Relaxed structures: Sc2S2Se

A uniaxial stress strained Sc2S2Se along [001]. Positive strain is tensile. Indices refer to the conventional cell of the ordered crystal (Immm). The atoms and the rest of the lattice relaxed, so that the only stress is the imposed one.

Sc2S2Se (Immm), relaxed in LDA (VASP):
{"group": "Immm", "cell": {"a": 3.682, "b": 5.027, "c": 11.521}, "sites": [["S", "4j", 0, 0.5, 0.185], ["Sc", "4i", 0, 0, 0.1649], ["Se", "2b", 0, 0.5, 0.5]]}

Sc2S2Se (Immm), -1% uniaxial strain along [001], relaxed in r2SCAN (VASP):
{"group": "Immm", "cell": {"a": 3.774, "b": 5.128, "c": 11.744}, "sites": [["S", "4j", 0, 0.5, 0.1883], ["Sc", "4i", 0, 0, 0.1639], ["Se", "2b", 0, 0.5, 0.5]]}

Sc2S2Se (Immm), -1% uniaxial strain along [001], relaxed in PBEsol (Quantum ESPRESSO):
{"group": "Immm", "cell": {"a": 3.72, "b": 5.071, "c": 11.544}, "sites": [["S", "4j", 0, 0.5, 0.1851], ["Sc", "4i", 0, 0, 0.1652], ["Se", "2b", 0, 0.5, 0.5]]}

Sc2S2Se (Immm), -1% uniaxial strain along [001], relaxed in LDA (VASP):
{"group": "Immm", "cell": {"a": 3.69, "b": 5.034, "c": 11.407}, "sites": [["S", "4j", 0, 0.5, 0.1834], ["Sc", "4i", 0, 0, 0.1656], ["Se", "2b", 0, 0.5, 0.5]]}

Sc2S2Se (Immm), +1% uniaxial strain along [001], relaxed in r2SCAN (VASP):
{"group": "Immm", "cell": {"a": 3.76, "b": 5.111, "c": 11.981}, "sites": [["S", "4j", 0, 0.5, 0.1913], ["Sc", "4i", 0, 0, 0.1626], ["Se", "2b", 0, 0.5, 0.5]]}

Sc2S2Se (Immm), +1% uniaxial strain along [001], relaxed in PBEsol (Quantum ESPRESSO):
{"group": "Immm", "cell": {"a": 3.706, "b": 5.057, "c": 11.777}, "sites": [["S", "4j", 0, 0.5, 0.1882], ["Sc", "4i", 0, 0, 0.1639], ["Se", "2b", 0, 0.5, 0.5]]}

Sc2S2Se (Immm), +1% uniaxial strain along [001], relaxed in LDA (VASP):
{"group": "Immm", "cell": {"a": 3.674, "b": 5.02, "c": 11.638}, "sites": [["S", "4j", 0, 0.5, 0.1866], ["Sc", "4i", 0, 0, 0.1642], ["Se", "2b", 0, 0.5, 0.5]]}

Sc2S2Se (Immm), +2% uniaxial strain along [001], relaxed in r2SCAN (VASP):
{"group": "Immm", "cell": {"a": 3.754, "b": 5.103, "c": 12.1}, "sites": [["S", "4j", 0, 0.5, 0.1928], ["Sc", "4i", 0, 0, 0.162], ["Se", "2b", 0, 0.5, 0.5]]}

Sc2S2Se (Immm), +2% uniaxial strain along [001], relaxed in PBEsol (Quantum ESPRESSO):
{"group": "Immm", "cell": {"a": 3.699, "b": 5.05, "c": 11.894}, "sites": [["S", "4j", 0, 0.5, 0.1898], ["Sc", "4i", 0, 0, 0.1632], ["Se", "2b", 0, 0.5, 0.5]]}

Sc2S2Se (Immm), +2% uniaxial strain along [001], relaxed in LDA (VASP):
{"group": "Immm", "cell": {"a": 3.667, "b": 5.013, "c": 11.753}, "sites": [["S", "4j", 0, 0.5, 0.1881], ["Sc", "4i", 0, 0, 0.1636], ["Se", "2b", 0, 0.5, 0.5]]}

Sc2S2Se (Immm), +2% uniaxial strain along [001], other dimensions held, relaxed in r2SCAN (VASP):
{"group": "Immm", "cell": {"a": 3.767, "b": 5.12, "c": 12.1}, "sites": [["S", "4j", 0, 0.5, 0.1931], ["Sc", "4i", 0, 0, 0.1621], ["Se", "2b", 0, 0.5, 0.5]]}

Sc2S2Se (Immm), +2% uniaxial strain along [001], other dimensions held, relaxed in PBEsol (Quantum ESPRESSO):
{"group": "Immm", "cell": {"a": 3.713, "b": 5.064, "c": 11.894}, "sites": [["S", "4j", 0, 0.5, 0.1902], ["Sc", "4i", 0, 0, 0.1633], ["Se", "2b", 0, 0.5, 0.5]]}

Sc2S2Se (Immm), +2% uniaxial strain along [001], other dimensions held, relaxed in LDA (VASP):
{"group": "Immm", "cell": {"a": 3.682, "b": 5.028, "c": 11.753}, "sites": [["S", "4j", 0, 0.5, 0.1886], ["Sc", "4i", 0, 0, 0.1636], ["Se", "2b", 0, 0.5, 0.5]]}
